Relaxed structures from a DFT study of these cases:
- the sublimation Sn(Me)3(OH)(s) → Sn(Me)3(OH)(g); chain structure, an ordered model of a disordered crystal
- the sublimation 2 Sn(Me)3(OH)(s) → Sn2C6H20O2(g); chain structure, an ordered model of a disordered crystal
- gaseous Sn(Me)3(OH) in the saturated vapor over solid Sn(Me)3(OH); chain structure, an ordered model of a disordered crystal
- gaseous Sn2C6H20O2 in the saturated vapor over solid Sn(Me)3(OH); chain structure, an ordered model of a disordered crystal
- gaseous Sn2C6H20O2, the dimer of Sn(Me)3(OH); an ordered model of a disordered crystal

They can include metastable forms, forms that only their symmetry keeps from distorting, and reference structures, such as a clean host or a free molecule. Many lattices were held, and may come from another functional.

The crystal (Sn2C6H20O2), relaxed in rev-vdW-DF2 with the lattice free:
{"group": "P2_1", "cell": {"a": 8.347, "b": 6.654, "c": 10.334, "beta": 90.04}, "sites": [["C", "2a", 0.0251, 0.3952, 0.4239], ["C", "2a", 0.0813, 0.3917, 0.0635], ["C", "2a", 0.1842, 0.9369, 0.2547], ["C", "2a", 0.3159, 0.0619, 0.7545], ["C", "2a", 0.4185, 0.607, 0.5635], ["C", "2a", 0.4751, 0.6036, 0.9239], ["H", "2a", 0.0259, 0.5582, 0.4069], ["H", "2a", 0.0399, 0.8807, 0.9774], ["H", "2a", 0.0848, 0.8341, 0.2765], ["H", "2a", 0.0955, 0.8479, 0.5469], ["H", "2a", 0.1104, 0.3607, 0.502], ["H", "2a", 0.1153, 0.5498, 0.0773], ["H", "2a", 0.1604, 0.5297, 0.842], ["H", "2a", 0.1678, 0.3191, 0.998], ["H", "2a", 0.2232, 0.0741, 0.8297], ["H", "2a", 0.2375, 0.8963, 0.1609], ["H", "2a", 0.2626, 0.1024, 0.6607], ["H", "2a", 0.2768, 0.9248, 0.33], ["H", "2a", 0.3318, 0.6793, 0.498], ["H", "2a", 0.3398, 0.4693, 0.3419], ["H", "2a", 0.3847, 0.4488, 0.5774], ["H", "2a", 0.3899, 0.6381, 0.002], ["H", "2a", 0.4042, 0.1507, 0.0468], ["H", "2a", 0.4152, 0.1647, 0.7764], ["H", "2a", 0.4603, 0.1181, 0.4773], ["H", "2a", 0.4741, 0.4406, 0.9069], ["O", "2a", 0.158, 0.6284, 0.7719], ["O", "2a", 0.342, 0.3705, 0.2719], ["Sn", "2a", 0.0925, 0.2408, 0.2489], ["Sn", "2a", 0.4075, 0.758, 0.7489]]}

A free molecule (3 C, 10 H, 1 O and 1 Sn atoms), relaxed in rev-vdW-DF2:
15
pbc="F F F"
H 1.87 0.096 -2.005
H 0.713 -2.603 0.315
H -0.324 -2.424 -1.133
H -1.048 -2.333 0.499
H 0.66 0.052 2.628
H 1.75 1.203 1.794
H 0.053 1.663 2.139
H -1.519 0.749 -2.096
H -1.098 2.206 -1.144
H -2.324 1.055 -0.529
O 1.902 0.389 -1.077
C -0.162 -2.085 -0.101
C 0.717 0.835 1.861
C -1.378 1.146 -1.082
Sn 0.189 0.049 -0.071

A free molecule (3 C, 10 H, 1 O and 1 Sn atoms), relaxed in rev-vdW-DF2:
15
pbc="F F F"
H 1.826 -1.765 1.05
H -1.546 -2.176 -0.507
H -0.231 -2.064 -1.716
H -1.622 -0.945 -1.805
H -1.778 0.273 2.096
H -0.566 1.584 2.191
H -1.859 1.65 0.954
H 0.938 1.824 -1.605
H 2.157 0.519 -1.529
H 2.075 1.74 -0.223
O 1.168 -1.187 1.476
C -0.953 -1.487 -1.123
C -1.184 0.986 1.51
C 1.483 1.147 -0.932
Sn 0.095 -0.099 0.164

A free molecule (6 C, 20 H, 2 O and 2 Sn atoms), relaxed in rev-vdW-DF2:
30
pbc="F F F"
H 2.801 0.524 3.892
H -1.614 0.949 0.339
H -3.178 -1.619 -1.746
H -3.633 0.049 -2.211
H -2.978 -1.072 -3.439
H 0.708 -1.997 -3.023
H 1.527 -1.254 -1.616
H 0.259 -2.492 -1.361
H -0.338 1.597 -3.979
H -1.091 2.521 -2.646
H 0.633 2.047 -2.544
H 2.771 0.229 0.066
H 2.944 1.65 1.13
H 1.601 1.586 -0.058
H 1.112 -2.489 1.145
H 0.554 -2.513 2.842
H -0.599 -2.1 1.519
H -0.571 2.305 2.449
H -0.235 1.567 4.048
H -1.502 0.873 2.993
O 2.28 -0.265 3.661
O -0.935 0.301 0.081
C -2.918 -0.766 -2.386
C 0.574 -1.65 -1.99
C -0.362 1.737 -2.89
C 2.218 0.993 0.63
C 0.436 -2.016 1.87
C -0.517 1.359 3.007
Sn -0.918 -0.106 -1.913
Sn 0.969 0.05 2.129

A free molecule (6 C, 20 H, 2 O and 2 Sn atoms), relaxed in rev-vdW-DF2:
30
pbc="F F F"
H -3.203 2.42 2.739
H -0.757 -0.097 -1.763
H 0.419 -3.485 -2.038
H 1.011 -2.436 -3.364
H 2.169 -3.405 -2.408
H 2.644 -2.32 1.211
H 1.657 -0.922 1.736
H 0.866 -2.482 1.362
H 3.818 -0.081 -1.731
H 2.48 0.729 -2.598
H 2.825 1.152 -0.892
H 1.149 1.501 1.412
H 0.377 3.102 1.621
H 0.678 2.453 -0.029
H -1.08 -0.717 2.808
H -2.829 -0.636 2.463
H -1.72 -1.393 1.271
H -2.251 2.147 -1.472
H -3.655 2.334 -0.385
H -3.237 0.715 -1.036
O -2.301 2.633 2.445
O -0.401 -0.324 -0.885
C 1.236 -2.827 -2.363
C 1.682 -1.804 1.083
C 2.807 0.336 -1.626
C 0.403 2.195 1.002
C -1.828 -0.592 2.013
C -2.83 1.668 -0.67
Sn 1.436 -1.195 -0.964
Sn -1.568 1.33 1.057
